Relaxed surfaces of YAlFe2 (R-3m)

Miller indices refer to the conventional cell with roughly a = 5.2 Å, c = 25.9 Å. A slab's termination, or an adsorbate's site, needn't be the most stable one. Unless it was free, the lattice is the bulk crystal's, which may come from another functional.

A (0001) slab (12 Al, 24 Fe and 12 Y atoms), relaxed in r2SCAN:
48
Lattice="5.2315 0 0 0 9.0613 0 0 0 32.0069" pbc="T T F"
Al 2.616 7.538 7.798
Y 0 0.153 8.221
Y 2.616 4.448 8.255
Fe 2.616 0.049 9.744
Fe 1.279 6.8 9.739
Fe 3.953 6.8 9.739
Fe 1.306 2.293 9.797
Fe 3.925 2.293 9.797
Fe 0 4.532 9.767
Y 0 0.008 11.742
Al 2.616 1.496 11.843
Y 2.616 4.528 11.757
Al 0 6.056 11.828
Al 2.616 7.557 11.802
Al 0 3.03 11.854
Fe 1.284 2.276 13.885
Fe 3.948 2.276 13.885
Fe 0 4.515 13.887
Fe 1.328 6.814 13.881
Fe 3.904 6.814 13.881
Fe 2.616 9.033 13.887
Y 2.616 4.531 15.323
Y 0 9.06 15.321
Al 2.616 1.51 16.004
Al 0 6.041 16.003
Y 0 3.021 16.685
Y 2.616 7.55 16.684
Fe 1.284 0.744 18.122
Fe 3.948 0.744 18.122
Fe 2.616 3.048 18.12
Fe 1.327 5.267 18.126
Fe 3.904 5.267 18.126
Fe 0 7.567 18.12
Al 2.616 1.525 20.164
Al 2.616 4.524 20.205
Al 0 6.026 20.179
Al 0 9.052 20.153
Y 0 3.012 20.264
Y 2.616 7.553 20.25
Fe 1.306 0.727 22.211
Fe 3.925 0.727 22.211
Fe 0 7.55 22.24
Fe 2.616 2.971 22.263
Fe 1.279 5.282 22.267
Fe 3.953 5.282 22.267
Y 0 2.868 23.786
Y 2.616 7.634 23.753
Al 2.616 4.543 24.209

A (0001) slab (6 Al, 12 Fe and 6 Y atoms, net moment 0.9 μB), relaxed in r2SCAN with the first 9 atoms held:
24
Lattice="5.2315 0 0 -2.6158 4.5306 0 0 0 31.3662" pbc="T T F"
Fe -1.295 2.273 13.887
Fe 1.295 2.273 13.887
Fe 0 4.515 13.887
Y 0 0 15.363
Al 2.616 1.51 16.003
Y 0 3.02 16.644
Fe 1.295 0.747 18.12
Fe 3.937 0.747 18.12
Fe 2.616 3.036 18.12
Al 0 3.02 7.851
Y 0 0 8.181
Fe 2.616 0.028 9.781
Fe 1.332 2.251 9.781
Fe 3.899 2.251 9.781
Y 0 0 11.732
Al 2.616 1.51 11.842
Al 0 3.02 11.83
Al 0 0 20.164
Al 2.616 1.51 20.181
Y 0 3.02 20.213
Fe 1.29 0.745 22.248
Fe 3.941 0.745 22.248
Fe 2.616 3.041 22.248
Y 0 3.02 23.709

A (10-11) slab (18 Al, 36 Fe and 18 Y atoms), relaxed in r2SCAN with the first 28 atoms held:
72
Lattice="5.2315 0 0 0 16.9777 0 0 0 28.3974" pbc="T T F"
Y 0 5.092 11.831
Y 2.616 13.581 11.831
Fe 2.616 3.642 12.108
Fe 0 12.131 12.108
Y 0 1.612 12.46
Y 2.616 10.101 12.46
Fe 0 8.071 12.811
Fe 2.616 16.56 12.811
Y 2.616 6.621 13.089
Y 0 15.11 13.089
Al 2.616 1.887 13.945
Al 0 10.376 13.945
Fe 1.321 4.041 14.315
Fe 3.91 4.041 14.315
Fe 1.295 12.53 14.315
Fe 3.937 12.53 14.315
Al 0 6.259 14.689
Al 2.616 14.748 14.689
Fe 1.321 8.478 15.063
Fe 3.91 8.478 15.063
Fe 1.295 16.967 15.063
Fe 3.937 16.967 15.063
Al 0 2.143 15.433
Al 2.616 10.632 15.433
Y 2.616 5.898 16.289
Y 0 14.387 16.289
Fe 0 4.448 16.567
Fe 2.616 12.937 16.567
Fe 0 2.784 7.858
Fe 2.616 11.272 7.858
Y 2.616 0.928 8.083
Y 0 9.417 8.083
Y 0 5.648 8.513
Y 2.616 14.136 8.513
Fe 2.616 7.37 8.551
Fe 0 15.859 8.551
Al 0 1.067 9.6
Al 2.616 9.556 9.6
Fe 1.314 3.213 9.839
Fe 3.918 3.213 9.839
Fe 1.302 11.702 9.839
Fe 3.93 11.702 9.839
Al 2.616 5.404 10.167
Al 0 13.893 10.167
Fe 1.236 7.625 10.524
Fe 3.995 7.625 10.524
Fe 1.38 16.114 10.524
Fe 3.852 16.114 10.524
Al 2.616 1.33 10.999
Al 0 9.819 10.999
Y 2.616 2.386 16.969
Y 0 10.875 16.969
Fe 0 0.482 17.354
Fe 2.616 8.971 17.354
Y 0 7.419 17.648
Y 2.616 15.908 17.648
Al 0 2.839 18.638
Fe 1.415 4.89 18.57
Fe 3.817 4.89 18.57
Al 2.616 11.328 18.638
Fe 1.201 13.379 18.57
Fe 4.03 13.379 18.57
Al 2.616 7.041 19.247
Al 0 15.529 19.247
Fe 1.301 0.81 19.451
Fe 3.93 0.81 19.451
Fe 1.315 9.299 19.451
Fe 3.917 9.299 19.451
Al 2.616 3.06 19.876
Al 0 11.549 19.876
Y 0 5.495 20.635
Y 2.616 13.984 20.635

A (01-12) slab (18 Al, 36 Fe and 18 Y atoms), relaxed in r2SCAN:
72
Lattice="5.2315 0 0 0 17.7655 0 0 0 26.6954" pbc="T T F"
Al 2.616 3.371 7.606
Al 2.616 12.254 7.606
Fe 1.37 5.603 7.809
Fe 3.861 5.603 7.809
Y 0 8.762 7.785
Fe 1.37 14.485 7.809
Fe 3.861 14.485 7.809
Y 0 17.645 7.785
Fe 2.616 1.103 8.587
Fe 2.616 9.985 8.587
Al 2.616 7.526 8.977
Al 2.616 16.409 8.977
Y 0 3.159 9.113
Y 0 12.042 9.113
Fe 2.616 4.975 9.788
Fe 2.616 13.858 9.788
Y 0 6.442 10.245
Y 0 15.325 10.245
Fe 1.261 0.377 10.445
Fe 3.97 0.377 10.445
Fe 1.261 9.26 10.445
Fe 3.97 9.26 10.445
Al 2.616 2.575 10.565
Al 2.616 11.457 10.565
Al 0 2.046 11.928
Fe 1.312 4.249 11.943
Fe 3.92 4.249 11.943
Al 0 10.928 11.928
Fe 1.312 13.132 11.943
Fe 3.92 13.132 11.943
Y 2.616 7.108 12.119
Y 2.616 15.991 12.119
Fe 0 8.48 12.625
Fe 0 17.362 12.625
Y 2.616 1.541 13.348
Al 0 5.982 13.348
Y 2.616 10.423 13.348
Al 0 14.865 13.348
Fe 0 3.484 14.071
Fe 0 12.367 14.071
Y 2.616 4.856 14.577
Y 2.616 13.739 14.577
Al 0 1.036 14.767
Fe 1.312 7.715 14.753
Fe 3.92 7.715 14.753
Al 0 9.918 14.767
Fe 1.312 16.598 14.753
Fe 3.92 16.598 14.753
Al 2.616 0.506 16.131
Al 2.616 9.389 16.131
Fe 1.261 2.704 16.251
Fe 3.97 2.704 16.251
Fe 1.261 11.587 16.251
Fe 3.97 11.587 16.251
Y 0 5.522 16.45
Y 0 14.405 16.45
Fe 2.616 6.989 16.908
Fe 2.616 15.871 16.908
Y 0 8.805 17.583
Y 0 17.687 17.583
Al 2.616 4.438 17.719
Al 2.616 13.32 17.719
Fe 2.616 1.978 18.108
Fe 2.616 10.861 18.108
Y 0 3.202 18.911
Fe 1.37 6.361 18.886
Fe 3.861 6.361 18.886
Y 0 12.084 18.911
Fe 1.37 15.244 18.886
Fe 3.861 15.244 18.886
Al 2.616 8.593 19.09
Al 2.616 17.475 19.09

A (01-15) slab (24 Al, 48 Fe and 24 Y atoms), relaxed in r2SCAN:
96
Lattice="5.2315 0 0 0 22.521 0 0 0 28.744" pbc="T T F"
Y 0 0.134 7.934
Fe 1.241 8.108 8.134
Fe 3.991 8.108 8.134
Fe 1.331 19.425 8.139
Fe 3.901 19.425 8.139
Y 0 5.571 8.47
Y 2.616 16.912 8.479
Al 0 10.277 8.782
Al 2.616 21.496 8.793
Fe 2.616 1.451 9.2
Al 2.616 4.108 9.349
Fe 0 12.719 9.339
Al 0 15.353 9.345
Fe 2.616 6.728 9.607
Fe 0 17.926 9.626
Al 2.616 9.391 9.796
Y 2.616 13.771 9.926
Al 0 20.483 9.971
Y 0 2.681 10.115
Fe 1.295 0.027 10.701
Fe 3.936 0.027 10.701
Fe 1.269 11.263 10.791
Fe 3.963 11.263 10.791
Y 0 8.19 10.957
Y 2.616 19.443 11.016
Fe 1.264 5.195 11.246
Fe 3.967 5.195 11.246
Fe 1.365 16.416 11.238
Fe 3.866 16.416 11.238
Y 2.616 2.607 12.048
Y 0 13.871 12.034
Al 2.616 7.203 12.119
Al 0 18.433 12.127
Fe 2.616 9.732 12.414
Fe 0 20.992 12.451
Al 0 1.077 12.711
Al 2.616 12.351 12.699
Fe 0 3.683 12.973
Fe 2.616 14.919 12.955
Al 0 6.2 13.234
Al 2.616 17.429 13.236
Y 0 10.841 13.388
Y 2.616 22.098 13.368
Fe 1.325 8.228 14.055
Fe 3.906 8.228 14.055
Fe 1.298 19.477 14.057
Fe 3.933 19.477 14.057
Y 2.616 5.197 14.368
Y 0 16.43 14.376
Fe 1.317 2.152 14.688
Fe 3.914 2.152 14.688
Fe 1.29 13.401 14.688
Fe 3.941 13.401 14.688
Y 2.616 10.788 15.354
Y 0 22.052 15.381
Al 0 4.199 15.509
Al 2.616 15.429 15.509
Fe 0 6.71 15.789
Fe 2.616 17.946 15.772
Al 0 9.278 16.044
Al 2.616 20.551 16.035
Fe 2.616 0.637 16.297
Fe 0 11.896 16.329
Al 2.616 3.196 16.619
Al 0 14.426 16.624
Y 2.616 7.758 16.708
Y 0 19.02 16.697
Fe 1.251 5.213 17.507
Fe 3.981 5.213 17.507
Fe 1.351 16.433 17.498
Fe 3.88 16.433 17.498
Y 0 2.186 17.731
Y 2.616 13.438 17.786
Fe 1.348 10.366 17.952
Fe 3.884 10.366 17.952
Fe 1.322 21.603 18.045
Fe 3.91 21.603 18.045
Y 2.616 18.946 18.629
Al 2.616 1.146 18.778
Y 0 7.86 18.816
Al 0 12.238 18.947
Fe 2.616 3.703 19.121
Fe 0 14.901 19.137
Al 2.616 6.278 19.398
Fe 2.616 8.91 19.404
Al 0 17.52 19.394
Fe 0 20.179 19.544
Al 0 0.133 19.955
Al 2.616 11.352 19.961
Y 0 4.72 20.265
Y 2.616 16.057 20.274
Fe 1.283 2.207 20.608
Fe 3.948 2.207 20.608
Fe 1.375 13.52 20.61
Fe 3.856 13.52 20.61
Y 2.616 21.489 20.811
